Relaxed structures: LaOsAl4

Biaxial strain was applied to LaOsAl4 in the (010) plane. Positive strain is tensile. Indices refer to the conventional cell of the ordered crystal (Pmma). The atoms and the rest of the lattice relaxed, so that the only stress is the imposed one.

LaOsAl4 (Pmma), relaxed in BEEF-vdW (VASP):
{"group": "Pmma", "cell": {"a": 7.826, "b": 4.212, "c": 7.114}, "sites": [["Al", "2a", 0, 0, 0], ["Al", "2f", 0.25, 0.5, 0.037], ["Al", "4j", 0.0687, 0.5, 0.6987], ["La", "2e", 0.25, 0, 0.3747], ["Os", "2e", 0.25, 0, 0.8033]]}

LaOsAl4 (Pmma), -1.2% biaxial strain in the (010) plane, relaxed in r2SCAN (VASP):
{"group": "Pmma", "cell": {"a": 7.72, "b": 4.228, "c": 7.014}, "sites": [["Al", "2a", 0, 0, 0], ["Al", "2f", 0.25, 0.5, 0.0357], ["Al", "4j", 0.07, 0.5, 0.7003], ["La", "2e", 0.25, 0, 0.3736], ["Os", "2e", 0.25, 0, 0.8024]]}

LaOsAl4 (Pmma), -1.2% biaxial strain in the (010) plane, relaxed in PBEsol (GPAW):
{"group": "Pmma", "cell": {"a": 7.679, "b": 4.214, "c": 6.959}, "sites": [["Al", "2a", 0, 0, 0], ["Al", "2f", 0.25, 0.5, 0.036], ["Al", "4j", 0.0682, 0.5, 0.6955], ["La", "2e", 0.25, 0, 0.373], ["Os", "2e", 0.25, 0, 0.7985]]}

LaOsAl4 (Pmma), -1.2% biaxial strain in the (010) plane, relaxed in BEEF-vdW (VASP):
{"group": "Pmma", "cell": {"a": 7.735, "b": 4.246, "c": 7.028}, "sites": [["Al", "2a", 0, 0, 0], ["Al", "2f", 0.25, 0.5, 0.0371], ["Al", "4j", 0.0679, 0.5, 0.6974], ["La", "2e", 0.25, 0, 0.3738], ["Os", "2e", 0.25, 0, 0.8003]]}

LaOsAl4 (Pmma), +1.2% biaxial strain in the (010) plane, relaxed in r2SCAN (VASP):
{"group": "Pmma", "cell": {"a": 7.908, "b": 4.161, "c": 7.184}, "sites": [["Al", "2a", 0, 0, 0], ["Al", "2f", 0.25, 0.5, 0.0369], ["Al", "4j", 0.0719, 0.5, 0.7046], ["La", "2e", 0.25, 0, 0.3766], ["Os", "2e", 0.25, 0, 0.8096]]}

LaOsAl4 (Pmma), +1.2% biaxial strain in the (010) plane, relaxed in PBEsol (GPAW):
{"group": "Pmma", "cell": {"a": 7.866, "b": 4.14, "c": 7.128}, "sites": [["Al", "2a", 0, 0, 0], ["Al", "2f", 0.25, 0.5, 0.0368], ["Al", "4j", 0.0694, 0.5, 0.6984], ["La", "2e", 0.25, 0, 0.3759], ["Os", "2e", 0.25, 0, 0.8048]]}

LaOsAl4 (Pmma), +1.2% biaxial strain in the (010) plane, relaxed in BEEF-vdW (VASP):
{"group": "Pmma", "cell": {"a": 7.923, "b": 4.172, "c": 7.198}, "sites": [["Al", "2a", 0, 0, 0], ["Al", "2f", 0.25, 0.5, 0.0378], ["Al", "4j", 0.0692, 0.5, 0.7006], ["La", "2e", 0.25, 0, 0.3761], ["Os", "2e", 0.25, 0, 0.8067]]}

LaOsAl4 (Pmma), +2.4% biaxial strain in the (010) plane, relaxed in r2SCAN (VASP):
{"group": "Pmma", "cell": {"a": 8.002, "b": 4.123, "c": 7.269}, "sites": [["Al", "2a", 0, 0, 0], ["Al", "2f", 0.25, 0.5, 0.0383], ["Al", "4j", 0.0723, 0.5, 0.7074], ["La", "2e", 0.25, 0, 0.3785], ["Os", "2e", 0.25, 0, 0.8132]]}

LaOsAl4 (Pmma), +2.4% biaxial strain in the (010) plane, relaxed in PBEsol (GPAW):
{"group": "Pmma", "cell": {"a": 7.959, "b": 4.098, "c": 7.212}, "sites": [["Al", "2a", 0, 0, 0], ["Al", "2f", 0.25, 0.5, 0.0381], ["Al", "4j", 0.0698, 0.5, 0.7004], ["La", "2e", 0.25, 0, 0.3776], ["Os", "2e", 0.25, 0, 0.8086]]}

LaOsAl4 (Pmma), +2.4% biaxial strain in the (010) plane, relaxed in BEEF-vdW (VASP):
{"group": "Pmma", "cell": {"a": 8.017, "b": 4.131, "c": 7.284}, "sites": [["Al", "2a", 0, 0, 0], ["Al", "2f", 0.25, 0.5, 0.0391], ["Al", "4j", 0.0694, 0.5, 0.7027], ["La", "2e", 0.25, 0, 0.3774], ["Os", "2e", 0.25, 0, 0.8104]]}

LaOsAl4 (Pmma), +2.4% biaxial strain in the (010) plane, other dimensions held, relaxed in r2SCAN (VASP):
{"group": "Pmma", "cell": {"a": 8.002, "b": 4.196, "c": 7.269}, "sites": [["Al", "2a", 0, 0, 0], ["Al", "2f", 0.25, 0.5, 0.0377], ["Al", "4j", 0.0738, 0.5, 0.7081], ["La", "2e", 0.25, 0, 0.3781], ["Os", "2e", 0.25, 0, 0.813]]}

LaOsAl4 (Pmma), +2.4% biaxial strain in the (010) plane, other dimensions held, relaxed in PBEsol (GPAW):
{"group": "Pmma", "cell": {"a": 7.959, "b": 4.179, "c": 7.212}, "sites": [["Al", "2a", 0, 0, 0], ["Al", "2f", 0.25, 0.5, 0.0369], ["Al", "4j", 0.0714, 0.5, 0.7009], ["La", "2e", 0.25, 0, 0.377], ["Os", "2e", 0.25, 0, 0.8082]]}

LaOsAl4 (Pmma), +2.4% biaxial strain in the (010) plane, other dimensions held, relaxed in BEEF-vdW (VASP):
{"group": "Pmma", "cell": {"a": 8.017, "b": 4.211, "c": 7.284}, "sites": [["Al", "2a", 0, 0, 0], ["Al", "2f", 0.25, 0.5, 0.0381], ["Al", "4j", 0.071, 0.5, 0.7034], ["La", "2e", 0.25, 0, 0.3771], ["Os", "2e", 0.25, 0, 0.8101]]}
